Relaxed structures from a DFT study of the gas-phase silylation MoOCl4 + Si2H6 → MoO(SiH3)Cl3 + SiH3Cl

They can include metastable forms and fragments. Learned potentials proposed many of the starting structures.

A free molecule (3 Cl, 3 H, 1 Mo, 1 O and 1 Si atoms, singlet), relaxed in ωB97X-D3(BJ):
9
pbc="F F F"
Mo -0.316 -0.751 -0.915
Cl 0.429 -0.861 -3.06
Cl 1.614 -1.551 -0.016
Cl -1.442 1.2 -1.221
O -1.46 -1.763 -0.322
Si 0.203 0.715 1.12
H 1.241 1.635 0.598
H -0.993 1.463 1.567
H 0.724 -0.089 2.248
